Relaxed structures: CuAu(101) on LaAlO3(11−20) (rhombohedral perovskite structure)

The metal film is strained to fit the substrate, and the learned potential PET-MAD placed it. DFT then relaxed the substrate's upper half and the film's two nearest planes, with the rest of the film rigid.

The strained film alone (40 Au and 40 Cu atoms), relaxed in r2SCAN+rVV10:
80
Lattice="-0.0136 5.3435 0 -22.6912 0 0 0 0 30.2186" pbc="T T F"
Cu -20.133 1.294 17.817
Cu -15.585 1.298 17.808
Cu -11.048 1.295 17.817
Cu -6.507 1.294 17.816
Cu -1.979 1.294 17.812
Au -22.397 2.63 17.801
Au -17.854 2.63 17.803
Au -13.313 2.631 17.797
Au -8.775 2.629 17.797
Au -4.242 2.632 17.791
Cu -20.139 3.966 17.816
Cu -15.594 3.965 17.812
Cu -11.052 3.963 17.813
Cu -6.518 3.966 17.819
Cu -1.985 3.968 17.811
Au -22.403 5.303 17.8
Au -17.859 5.302 17.805
Au -13.319 5.302 17.796
Au -8.781 5.302 17.799
Au -4.249 5.302 17.79
Cu -22.294 1.294 20.136
Cu -17.755 1.294 20.139
Cu -13.217 1.293 20.133
Cu -8.674 1.294 20.133
Cu -4.135 1.295 20.129
Au -20.015 2.629 20.139
Au -15.477 2.631 20.135
Au -10.936 2.629 20.138
Au -6.394 2.631 20.14
Au -1.859 2.63 20.131
Cu -22.301 3.966 20.137
Cu -17.762 3.966 20.138
Cu -13.223 3.968 20.134
Cu -8.681 3.967 20.133
Cu -4.141 3.967 20.129
Au -20.023 5.302 20.139
Au -15.488 5.302 20.13
Au -10.944 5.302 20.134
Au -6.402 5.302 20.138
Au -1.865 5.302 20.132
Cu -19.534 1.294 22.42
Cu -14.996 1.294 22.42
Cu -10.457 1.294 22.42
Cu -5.919 1.294 22.42
Cu -1.381 1.294 22.42
Au -21.806 2.63 22.42
Au -17.268 2.63 22.42
Au -12.73 2.63 22.42
Au -8.192 2.63 22.42
Au -3.653 2.63 22.42
Cu -19.541 3.966 22.42
Cu -15.002 3.966 22.42
Cu -10.464 3.966 22.42
Cu -5.926 3.966 22.42
Cu -1.388 3.966 22.42
Au -21.813 5.302 22.42
Au -17.275 5.302 22.42
Au -12.737 5.302 22.42
Au -8.198 5.302 22.42
Au -3.66 5.302 22.42
Cu -21.319 1.294 24.636
Cu -16.781 1.294 24.636
Cu -12.243 1.294 24.636
Cu -7.705 1.294 24.636
Cu -3.166 1.294 24.636
Au -19.054 2.63 24.636
Au -14.515 2.63 24.636
Au -9.977 2.63 24.636
Au -5.439 2.63 24.636
Au -0.901 2.63 24.636
Cu -21.326 3.966 24.636
Cu -16.788 3.966 24.636
Cu -12.25 3.966 24.636
Cu -7.711 3.966 24.636
Cu -3.173 3.966 24.636
Au -19.06 5.302 24.636
Au -14.522 5.302 24.636
Au -9.984 5.302 24.636
Au -5.446 5.302 24.636
Au -0.907 5.302 24.636

The substrate's slab alone (24 Al, 24 La and 72 O atoms), relaxed in r2SCAN+rVV10:
120
Lattice="-0.0136 5.3435 0 -22.6912 0 0 0 0 30.2186" pbc="T T F"
O -18.934 1.671 5.5
O -11.37 1.671 5.5
O -3.806 1.671 5.5
O -22.68 3.668 5.5
O -15.117 3.668 5.5
O -7.553 3.668 5.5
La -17.026 2.67 6.418
La -9.462 2.67 6.418
La -1.898 2.67 6.418
O -17.032 5.341 6.412
O -9.469 5.341 6.412
O -1.905 5.341 6.412
La -20.807 2.669 6.457
La -13.243 2.669 6.457
La -5.68 2.669 6.457
O -20.814 5.342 6.539
O -13.251 5.342 6.539
O -5.687 5.342 6.539
Al -18.892 0.216 6.594
Al -11.328 0.216 6.594
Al -3.764 0.216 6.594
Al -15.159 5.124 6.594
Al -7.596 5.124 6.594
Al -0.032 5.124 6.594
O -15.184 1.429 7.616
O -7.62 1.429 7.616
O -0.057 1.429 7.616
O -18.868 3.911 7.615
O -11.304 3.911 7.615
O -3.74 3.911 7.615
O -18.846 1.197 8.091
O -11.282 1.197 8.091
O -3.719 1.197 8.091
O -15.205 4.144 8.091
O -7.641 4.144 8.091
O -0.078 4.144 8.091
O -20.807 2.671 9.063
O -13.243 2.671 9.063
O -5.68 2.671 9.063
Al -22.686 2.665 9.187
Al -18.929 2.677 9.187
Al -15.122 2.665 9.187
Al -11.365 2.677 9.187
Al -7.558 2.665 9.187
Al -3.802 2.677 9.187
La -20.814 5.342 9.209
La -17.032 5.342 9.22
La -13.251 5.342 9.209
La -9.468 5.342 9.22
La -5.687 5.342 9.209
La -1.904 5.342 9.22
O -17.026 2.671 9.293
O -9.462 2.671 9.293
O -1.898 2.671 9.293
O -22.589 1.261 10.465
O -15.025 1.261 10.465
O -7.461 1.261 10.465
O -19.026 4.082 10.465
O -11.462 4.082 10.465
O -3.898 4.082 10.465
O -19.019 1.411 10.614
O -11.455 1.411 10.614
O -3.891 1.411 10.614
O -22.596 3.933 10.614
O -15.032 3.933 10.614
O -7.468 3.933 10.614
O -17.032 5.343 11.786
O -9.469 5.343 11.786
O -1.905 5.343 11.786
Al -18.922 0.005 11.891
Al -11.359 0.005 11.891
Al -3.795 0.005 11.891
La -20.807 2.671 11.869
La -17.026 2.671 11.858
La -13.244 2.671 11.869
La -9.462 2.671 11.858
La -5.68 2.671 11.869
La -1.899 2.671 11.858
Al -22.692 5.337 11.891
Al -15.129 5.337 11.891
Al -7.565 5.337 11.891
O -20.8 0 12.015
O -13.237 0 12.015
O -5.673 0 12.015
O -15.198 1.473 12.986
O -7.634 1.473 12.986
O -0.071 1.473 12.986
O -18.853 3.869 12.986
O -11.29 3.869 12.986
O -3.726 3.869 12.986
O -18.861 1.239 13.462
O -11.297 1.239 13.462
O -3.733 1.239 13.462
O -15.19 4.102 13.463
O -7.626 4.102 13.463
O -0.062 4.102 13.463
Al -15.153 2.452 14.483
Al -7.589 2.452 14.483
Al -0.025 2.452 14.483
O -20.808 2.67 14.538
O -13.244 2.67 14.538
O -5.68 2.67 14.538
Al -18.899 2.888 14.483
Al -11.335 2.888 14.483
Al -3.771 2.888 14.483
La -20.814 5.342 14.621
La -13.251 5.342 14.621
La -5.687 5.342 14.621
O -17.026 2.671 14.664
O -9.462 2.671 14.664
O -1.898 2.671 14.664
La -17.033 5.341 14.659
La -9.469 5.341 14.659
La -1.905 5.341 14.659
O -22.675 0.997 15.577
O -15.111 0.997 15.577
O -7.547 0.997 15.577
O -18.941 4.343 15.577
O -11.377 4.343 15.577
O -3.814 4.343 15.577

The strained film alone (40 Au and 40 Cu atoms), relaxed in r2SCAN+rVV10:
80
Lattice="-0.0136 5.3435 0 -22.6912 0 0 0 0 30.2186" pbc="T T F"
Au -22.378 1.552 17.598
Au -17.84 1.552 17.598
Au -13.302 1.552 17.598
Au -8.764 1.552 17.598
Au -4.226 1.552 17.598
Au -22.385 4.223 17.598
Au -17.847 4.223 17.598
Au -13.309 4.223 17.598
Au -8.771 4.223 17.598
Au -4.232 4.223 17.598
Cu -20.125 0.216 17.678
Cu -15.587 0.216 17.678
Cu -11.049 0.216 17.678
Cu -6.51 0.216 17.678
Cu -1.972 0.216 17.678
Cu -20.132 2.888 17.678
Cu -15.594 2.888 17.678
Cu -11.056 2.888 17.678
Cu -6.517 2.888 17.678
Cu -1.979 2.888 17.678
Cu -21.979 0.216 19.907
Cu -17.44 0.216 19.907
Cu -12.902 0.216 19.907
Cu -8.364 0.216 19.907
Cu -3.825 0.216 19.907
Cu -21.985 2.888 19.907
Cu -17.447 2.888 19.907
Cu -12.909 2.888 19.907
Cu -8.371 2.888 19.907
Cu -3.832 2.888 19.907
Au -19.712 1.553 19.974
Au -15.174 1.553 19.974
Au -10.636 1.553 19.974
Au -6.098 1.553 19.974
Au -1.56 1.553 19.974
Au -19.719 4.224 19.974
Au -15.181 4.224 19.974
Au -10.643 4.224 19.974
Au -6.105 4.224 19.974
Au -1.566 4.224 19.974
Cu -19.347 0.219 22.238
Cu -14.809 0.219 22.238
Cu -10.27 0.219 22.238
Cu -5.732 0.219 22.238
Cu -1.194 0.219 22.238
Au -21.619 1.555 22.238
Au -17.081 1.555 22.238
Au -12.543 1.555 22.238
Au -8.005 1.555 22.238
Au -3.466 1.555 22.238
Cu -19.354 2.891 22.238
Cu -14.815 2.891 22.238
Cu -10.277 2.891 22.238
Cu -5.739 2.891 22.238
Cu -1.201 2.891 22.238
Au -21.626 4.227 22.238
Au -17.088 4.227 22.238
Au -12.55 4.227 22.238
Au -8.011 4.227 22.238
Au -3.473 4.227 22.238
Cu -21.132 0.219 24.454
Cu -16.594 0.219 24.454
Cu -12.056 0.219 24.454
Cu -7.518 0.219 24.454
Cu -2.979 0.219 24.454
Au -18.867 1.555 24.455
Au -14.328 1.555 24.455
Au -9.79 1.555 24.455
Au -5.252 1.555 24.455
Au -0.714 1.555 24.455
Cu -21.139 2.891 24.454
Cu -16.601 2.891 24.454
Cu -12.063 2.891 24.454
Cu -7.524 2.891 24.454
Cu -2.986 2.891 24.454
Au -18.873 4.227 24.455
Au -14.335 4.227 24.455
Au -9.797 4.227 24.455
Au -5.259 4.227 24.455
Au -0.72 4.227 24.455
